Relaxed crystal structures

Fe2PdAs2Se4 (P21/c), relaxed in r2SCAN+rVV10:
{"group": "P2_1/c", "cell": {"a": 8.522, "b": 5.921, "c": 6.104, "beta": 90.54}, "sites": [["Pd", "2a", 0, 0, 0], ["Fe", "4e", 0.3556, 0.0007, 0.6159], ["Se", "4e", 0.0872, 0.3824, 0.1191], ["Se", "4e", 0.2901, 0.632, 0.4907], ["As", "4e", 0.4022, 0.3601, 0.7696]]}

Fe2PdSb2Te4 (P21/c), relaxed in r2SCAN+rVV10:
{"group": "P2_1/c", "cell": {"a": 9.574, "b": 6.482, "c": 6.692, "beta": 91.39}, "sites": [["Pd", "2a", 0, 0, 0], ["Fe", "4e", 0.3384, -0.003, 0.6545], ["Te", "4e", 0.0834, 0.3686, 0.1375], ["Te", "4e", 0.278, 0.6379, 0.5139], ["Sb", "4e", 0.4063, 0.3543, 0.8043]]}

NiFe2As2Te4 (P21/c), relaxed in r2SCAN+rVV10:
{"group": "P2_1/c", "cell": {"a": 8.892, "b": 6.198, "c": 6.335, "beta": 87.74}, "sites": [["Ni", "2a", 0, 0, 0], ["Fe", "4e", 0.3643, 0.0085, 0.6244], ["Te", "4e", 0.0877, 0.3677, 0.1338], ["Te", "4e", 0.2847, 0.6318, 0.5027], ["As", "4e", 0.4089, 0.3543, 0.7833]]}

NiFe2As2Te4 (P21/c), no spin, relaxed in r2SCAN+rVV10:
{"group": "P2_1/c", "cell": {"a": 8.875, "b": 6.166, "c": 6.34, "beta": 87.97}, "sites": [["Ni", "2a", 0, 0, 0], ["Fe", "4e", 0.3636, 0.0097, 0.6235], ["Te", "4e", 0.0871, 0.3638, 0.1363], ["Te", "4e", 0.2837, 0.632, 0.5003], ["As", "4e", 0.4092, 0.3543, 0.783]]}

CoFe2AsTe5 (P-1), relaxed in r2SCAN+rVV10:
{"group": "P-1", "cell": {"a": 9.148, "b": 6.177, "c": 6.442, "alpha": 89.71, "beta": 91.16, "gamma": 89.68}, "sites": [["Co", "1a", 0, 0, 0], ["Co", "1g", 0, 0.5, 0.5], ["Fe", "2i", 0.3547, 0.0001, 0.6408], ["Fe", "2i", 0.3346, 0.4877, 0.1625], ["As", "2i", 0.4049, 0.1443, 0.3057], ["Te", "2i", 0.4122, 0.3613, 0.8077], ["Te", "2i", 0.2677, 0.639, 0.5092], ["Te", "2i", 0.2724, 0.8694, 0.019], ["Te", "2i", 0.076, 0.3613, 0.1456], ["Te", "2i", 0.0818, 0.1354, 0.6429]]}
